Relaxed structures: ZrAgGa2

Biaxial strain was applied to ZrAgGa2 in the (001) plane. Positive strain is tensile. The atoms and the rest of the lattice relaxed, so that the only stress is the imposed one.

ZrAgGa2 (P4/mmm), relaxed in LDA (VASP):
{"group": "P4/mmm", "cell": {"a": 4.141, "c": 3.876}, "sites": [["Ag", "1c", 0.5, 0.5, 0], ["Ga", "2e", 0, 0.5, 0.5], ["Zr", "1a", 0, 0, 0]]}

ZrAgGa2 (P4/mmm), relaxed in SOGGA (VASP):
{"group": "P4/mmm", "cell": {"a": 4.163, "c": 3.902}, "sites": [["Ag", "1c", 0.5, 0.5, 0], ["Ga", "2e", 0, 0.5, 0.5], ["Zr", "1a", 0, 0, 0]]}

ZrAgGa2 (P4/mmm), -1.5% biaxial strain in the (001) plane, relaxed in r2SCAN (our DFT code):
{"group": "P4/mmm", "cell": {"a": 4.149, "c": 3.999}, "sites": [["Ag", "1c", 0.5, 0.5, 0], ["Ga", "2e", 0, 0.5, 0.5], ["Zr", "1a", 0, 0, 0]]}

ZrAgGa2 (P4/mmm), -1.5% biaxial strain in the (001) plane, relaxed in PBEsol (our DFT code):
{"group": "P4/mmm", "cell": {"a": 4.117, "c": 3.969}, "sites": [["Ag", "1c", 0.5, 0.5, 0], ["Ga", "2e", 0, 0.5, 0.5], ["Zr", "1a", 0, 0, 0]]}

ZrAgGa2 (P4/mmm), -1.5% biaxial strain in the (001) plane, relaxed in LDA (VASP):
{"group": "P4/mmm", "cell": {"a": 4.079, "c": 3.933}, "sites": [["Ag", "1c", 0.5, 0.5, 0], ["Ga", "2e", 0, 0.5, 0.5], ["Zr", "1a", 0, 0, 0]]}

ZrAgGa2 (P4/mmm), -1.5% biaxial strain in the (001) plane, relaxed in HSE06 (our DFT code):
{"group": "P4/mmm", "cell": {"a": 4.148, "c": 4.027}, "sites": [["Ag", "1c", 0.5, 0.5, 0], ["Ga", "2e", 0, 0.5, 0.5], ["Zr", "1a", 0, 0, 0]]}

ZrAgGa2 (P4/mmm), +1.5% biaxial strain in the (001) plane, relaxed in r2SCAN (our DFT code):
{"group": "P4/mmm", "cell": {"a": 4.276, "c": 3.892}, "sites": [["Ag", "1c", 0.5, 0.5, 0], ["Ga", "2e", 0, 0.5, 0.5], ["Zr", "1a", 0, 0, 0]]}

ZrAgGa2 (P4/mmm), +1.5% biaxial strain in the (001) plane, relaxed in PBEsol (our DFT code):
{"group": "P4/mmm", "cell": {"a": 4.243, "c": 3.854}, "sites": [["Ag", "1c", 0.5, 0.5, 0], ["Ga", "2e", 0, 0.5, 0.5], ["Zr", "1a", 0, 0, 0]]}

ZrAgGa2 (P4/mmm), +1.5% biaxial strain in the (001) plane, relaxed in LDA (VASP):
{"group": "P4/mmm", "cell": {"a": 4.203, "c": 3.818}, "sites": [["Ag", "1c", 0.5, 0.5, 0], ["Ga", "2e", 0, 0.5, 0.5], ["Zr", "1a", 0, 0, 0]]}

ZrAgGa2 (P4/mmm), +1.5% biaxial strain in the (001) plane, relaxed in HSE06 (our DFT code):
{"group": "P4/mmm", "cell": {"a": 4.275, "c": 3.921}, "sites": [["Ag", "1c", 0.5, 0.5, 0], ["Ga", "2e", 0, 0.5, 0.5], ["Zr", "1a", 0, 0, 0]]}

ZrAgGa2 (P4/mmm), +3% biaxial strain in the (001) plane, relaxed in r2SCAN (our DFT code):
{"group": "P4/mmm", "cell": {"a": 4.339, "c": 3.835}, "sites": [["Ag", "1c", 0.5, 0.5, 0], ["Ga", "2e", 0, 0.5, 0.5], ["Zr", "1a", 0, 0, 0]]}

ZrAgGa2 (P4/mmm), +3% biaxial strain in the (001) plane, relaxed in PBEsol (our DFT code):
{"group": "P4/mmm", "cell": {"a": 4.305, "c": 3.795}, "sites": [["Ag", "1c", 0.5, 0.5, 0], ["Ga", "2e", 0, 0.5, 0.5], ["Zr", "1a", 0, 0, 0]]}

ZrAgGa2 (P4/mmm), +3% biaxial strain in the (001) plane, relaxed in LDA (VASP):
{"group": "P4/mmm", "cell": {"a": 4.265, "c": 3.761}, "sites": [["Ag", "1c", 0.5, 0.5, 0], ["Ga", "2e", 0, 0.5, 0.5], ["Zr", "1a", 0, 0, 0]]}

ZrAgGa2 (P4/mmm), +3% biaxial strain in the (001) plane, relaxed in SOGGA (VASP):
{"group": "P4/mmm", "cell": {"a": 4.288, "c": 3.785}, "sites": [["Ag", "1c", 0.5, 0.5, 0], ["Ga", "2e", 0, 0.5, 0.5], ["Zr", "1a", 0, 0, 0]]}

ZrAgGa2 (P4/mmm), +3% biaxial strain in the (001) plane, relaxed in HSE06 (our DFT code):
{"group": "P4/mmm", "cell": {"a": 4.338, "c": 3.855}, "sites": [["Ag", "1c", 0.5, 0.5, 0], ["Ga", "2e", 0, 0.5, 0.5], ["Zr", "1a", 0, 0, 0]]}

ZrAgGa2 (P4/mmm), +3% biaxial strain in the (001) plane, other dimensions held, relaxed in r2SCAN (our DFT code):
{"group": "P4/mmm", "cell": {"a": 4.339, "c": 3.946}, "sites": [["Ag", "1c", 0.5, 0.5, 0], ["Ga", "2e", 0, 0.5, 0.5], ["Zr", "1a", 0, 0, 0]]}

ZrAgGa2 (P4/mmm), +3% biaxial strain in the (001) plane, other dimensions held, relaxed in PBEsol (our DFT code):
{"group": "P4/mmm", "cell": {"a": 4.305, "c": 3.912}, "sites": [["Ag", "1c", 0.5, 0.5, 0], ["Ga", "2e", 0, 0.5, 0.5], ["Zr", "1a", 0, 0, 0]]}

ZrAgGa2 (P4/mmm), +3% biaxial strain in the (001) plane, other dimensions held, relaxed in LDA (VASP):
{"group": "P4/mmm", "cell": {"a": 4.265, "c": 3.876}, "sites": [["Ag", "1c", 0.5, 0.5, 0], ["Ga", "2e", 0, 0.5, 0.5], ["Zr", "1a", 0, 0, 0]]}

ZrAgGa2 (P4/mmm), +3% biaxial strain in the (001) plane, other dimensions held, relaxed in HSE06 (our DFT code):
{"group": "P4/mmm", "cell": {"a": 4.338, "c": 3.976}, "sites": [["Ag", "1c", 0.5, 0.5, 0], ["Ga", "2e", 0, 0.5, 0.5], ["Zr", "1a", 0, 0, 0]]}
